Relaxed structures: I-42d CuGaS2(110) on Pnma Ca2Ge(011)

2 cells of CuGaS2(110) on 1 of Ca2Ge(011), with [1-10] along [100]; the film is strained by +1.5% and −2.4% in the plane and +0.8% along its normal. The learned potential PET-MAD placed the film on the substrate, for up to three pairs of terminations. DFT then relaxed up to 6 Å on each side of the interface, with the rest of the substrate held and the rest of the film rigid, and the same atoms of each slab alone.

The interface (48 Ca, 24 Cu, 24 Ga, 24 Ge and 48 S atoms), relaxed in r2SCAN+rVV10:
168
Lattice="7.6155 0 0 0 10.2095 0 0 0 60.48" pbc="T T F"
Ca 3.221 3.78 6.711
Ca 0.574 8.887 6.718
Ca 6.296 1.536 7.414
Ca 5.124 6.643 7.413
Ge 1.701 1.372 7.662
Ge 2.105 6.477 7.66
Ca 0.832 4.005 8.843
Ge 5.499 4.047 8.795
Ca 2.976 9.109 8.839
Ge 5.92 9.154 8.797
Ca 3.775 2.023 10.069
Ca 0.034 7.133 10.073
Ca 0.181 0.772 10.548
Ca 3.627 5.876 10.547
Ca 6.441 3.888 11.691
Ca 4.983 8.993 11.691
Ge 1.877 3.675 11.805
Ge 1.931 8.78 11.805
Ge 5.685 1.345 13.054
Ge 5.738 6.449 13.054
Ca 2.633 1.132 13.167
Ca 1.175 6.237 13.167
Ca 3.948 4.218 14.25
Ca 7.475 9.322 14.25
Ca 0.141 3.081 14.859
Ca 3.667 8.185 14.859
Ca 4.983 1.061 15.941
Ca 6.441 6.166 15.941
Ge 1.931 0.849 16.055
Ge 1.877 5.954 16.055
Ge 5.685 3.623 17.304
Ge 5.738 8.728 17.304
Ca 2.633 3.411 17.418
Ca 1.175 8.515 17.418
Ca 7.475 1.391 18.501
Ca 3.948 6.496 18.501
Ca 3.667 0.254 19.11
Ca 0.141 5.359 19.11
Ca 4.983 3.339 20.192
Ca 6.441 8.444 20.192
Ge 1.931 3.127 20.306
Ge 1.877 8.232 20.306
Ge 5.738 0.796 21.555
Ge 5.685 5.901 21.555
Ca 1.175 0.584 21.669
Ca 2.633 5.689 21.669
Ca 7.475 3.669 22.751
Ca 3.948 8.774 22.751
Ca 3.667 2.532 23.361
Ca 0.141 7.637 23.361
Ca 6.441 0.513 24.443
Ca 4.983 5.617 24.443
Ge 1.877 0.3 24.557
Ge 1.931 5.405 24.557
Ge 5.738 3.075 25.806
Ge 5.685 8.179 25.806
Ca 1.101 2.818 25.922
Ca 2.609 7.914 25.898
Ca 4.049 0.862 26.816
Ca 7.427 5.849 27.083
Ca 0.262 9.978 27.506
Ca 3.547 4.651 27.573
Ge 2.213 2.142 28.596
Ge 1.905 7.388 28.742
Ca 4.789 8.033 28.684
Ge 5.542 5.238 29.847
Ge 6.304 0.172 30.098
Ca 0.064 2.92 30.309
Ca 2.049 9.928 30.368
Ca 4.242 2.468 30.668
Ca 7.327 7.431 30.81
Ca 2.867 6.137 31.415
Ga 5.559 5.045 32.228
Ga 7.019 10.16 32.425
S 2.066 3.244 32.455
S 1.664 8.319 32.597
S 6.041 2.904 32.71
S 5.667 8.3 32.875
Cu 0.171 4.333 33.104
Cu 3.612 9.142 33.167
S 4.079 5.667 34.32
Ga 1.973 2.042 34.42
S 0.163 0.639 34.533
S 3.889 0.719 34.535
Cu 2.268 7.096 34.483
Cu 5.862 1.873 34.707
S 0.244 5.877 34.685
Ga 5.844 7.045 34.733
S 2.081 3.221 36.406
Cu 3.948 4.547 36.358
S 2.093 8.321 36.428
Cu 0.195 9.595 36.436
Ga 3.944 9.653 36.445
S 5.861 3.272 36.48
Ga 0.193 4.473 36.492
S 5.865 8.402 36.534
S 0.162 0.69 38.342
S 3.97 0.693 38.339
Cu 2.064 1.964 38.342
Ga 5.875 1.961 38.342
S 0.162 5.798 38.339
S 3.969 5.794 38.342
Ga 2.067 7.065 38.342
Cu 5.872 7.068 38.342
S 2.066 3.245 40.236
S 5.874 3.243 40.233
Cu 0.161 4.516 40.23
Ga 3.97 4.513 40.235
S 2.066 8.348 40.233
S 5.874 8.349 40.236
Ga 0.163 9.617 40.235
Cu 3.969 9.621 40.23
S 0.162 0.693 42.122
S 3.969 0.69 42.125
Ga 2.067 1.961 42.125
Cu 5.872 1.964 42.125
S 0.162 5.794 42.125
S 3.97 5.798 42.122
Cu 2.064 7.068 42.125
Ga 5.875 7.065 42.125
S 2.066 3.243 44.017
S 5.874 3.245 44.019
Ga 0.163 4.513 44.018
Cu 3.969 4.516 44.013
S 2.066 8.349 44.019
S 5.874 8.348 44.017
Cu 0.161 9.621 44.013
Ga 3.97 9.617 44.018
S 0.162 0.69 45.908
S 3.97 0.693 45.905
Cu 2.064 1.964 45.908
Ga 5.875 1.961 45.909
S 0.162 5.798 45.905
S 3.969 5.794 45.908
Ga 2.067 7.065 45.909
Cu 5.872 7.068 45.908
S 2.066 3.245 47.802
S 5.874 3.243 47.8
Cu 0.161 4.516 47.797
Ga 3.97 4.513 47.801
S 2.066 8.348 47.8
S 5.874 8.349 47.802
Ga 0.163 9.617 47.801
Cu 3.969 9.621 47.797
S 0.173 0.697 49.704
S 3.962 0.671 49.689
Cu 5.864 1.944 49.692
Ga 2.082 1.968 49.688
S 0.155 5.775 49.689
S 3.981 5.801 49.704
Cu 2.056 7.048 49.692
Ga 5.889 7.073 49.688
S 2.086 3.285 51.549
S 5.894 8.389 51.549
S 5.797 3.268 51.573
Ga 0.12 4.464 51.586
S 1.989 8.372 51.573
Ga 3.928 9.569 51.586
Cu 3.92 4.741 51.762
Cu 0.113 9.846 51.762
Ga 6.004 1.51 52.971
Cu 2.008 1.569 52.966
Ga 2.197 6.614 52.971
Cu 5.816 6.673 52.966
S 4 0.605 53.48
S 0.192 5.71 53.48
S 0.189 0.636 53.805
S 3.996 5.741 53.805

The strained slab of I-42d CuGaS2(110) alone (24 Cu, 24 Ga and 48 S atoms), relaxed in r2SCAN+rVV10:
96
Lattice="7.6155 0 0 0 10.2095 0 0 0 34.56" pbc="T T F"
S 5.913 3.188 6.55
S 2.106 8.293 6.55
S 2.095 3.168 6.857
S 5.902 8.273 6.857
Cu 0.105 4.131 7.368
Ga 4.105 4.071 7.365
Ga 0.297 9.175 7.365
Cu 3.913 9.236 7.368
Cu 5.838 2.152 8.575
Cu 2.03 7.256 8.575
S 0.094 0.715 8.778
S 3.996 0.73 8.803
Ga 2.033 1.922 8.753
S 0.188 5.835 8.803
S 3.901 5.82 8.778
Ga 5.84 7.026 8.754
S 5.892 3.243 10.643
S 2.084 8.348 10.643
S 2.067 3.219 10.658
Ga 0.185 4.512 10.668
Cu 3.966 4.498 10.656
S 5.875 8.324 10.658
Cu 0.158 9.603 10.656
Ga 3.993 9.617 10.668
S 3.977 0.69 12.548
S 0.169 5.795 12.548
S 0.169 0.686 12.551
Cu 2.071 1.96 12.551
Ga 5.882 1.957 12.551
S 3.977 5.791 12.551
Ga 2.074 7.062 12.551
Cu 5.879 7.065 12.551
S 2.074 3.241 14.445
S 5.881 3.239 14.442
Cu 0.168 4.513 14.439
Ga 3.978 4.509 14.443
S 2.073 8.344 14.442
S 5.881 8.346 14.445
Ga 0.17 9.614 14.443
Cu 3.976 9.618 14.439
S 0.169 0.69 16.331
S 3.977 0.686 16.334
Ga 2.074 1.957 16.334
Cu 5.879 1.96 16.334
S 0.169 5.791 16.334
S 3.977 5.795 16.331
Cu 2.071 7.065 16.334
Ga 5.882 7.062 16.334
S 2.073 3.239 18.225
S 5.881 3.241 18.228
Ga 0.17 4.509 18.226
Cu 3.976 4.513 18.222
S 2.074 8.346 18.228
S 5.881 8.344 18.225
Cu 0.168 9.618 18.222
Ga 3.978 9.614 18.226
S 0.169 0.686 20.117
S 3.977 0.69 20.114
Cu 2.071 1.96 20.117
Ga 5.882 1.957 20.117
S 0.169 5.795 20.114
S 3.977 5.791 20.117
Ga 2.074 7.062 20.117
Cu 5.879 7.065 20.117
S 2.074 3.241 22.011
S 5.881 3.239 22.008
Cu 0.168 4.513 22.005
Ga 3.978 4.509 22.01
S 2.073 8.344 22.008
S 5.881 8.346 22.011
Ga 0.17 9.614 22.01
Cu 3.976 9.618 22.005
S 0.18 0.693 23.912
S 3.97 0.667 23.897
Cu 5.871 1.94 23.9
Ga 2.089 1.965 23.897
S 0.162 5.772 23.897
S 3.988 5.798 23.912
Cu 2.063 7.045 23.9
Ga 5.897 7.07 23.897
S 2.093 3.281 25.758
S 5.804 3.264 25.782
Ga 0.127 4.461 25.795
S 1.996 8.369 25.782
S 5.901 8.386 25.758
Ga 3.935 9.565 25.795
Cu 3.928 4.738 25.971
Cu 0.12 9.843 25.971
Ga 6.012 1.506 27.18
Cu 2.015 1.565 27.175
Ga 2.204 6.611 27.18
Cu 5.823 6.67 27.175
S 4.008 0.601 27.688
S 0.2 5.706 27.688
S 0.196 0.633 28.014
S 4.004 5.738 28.014
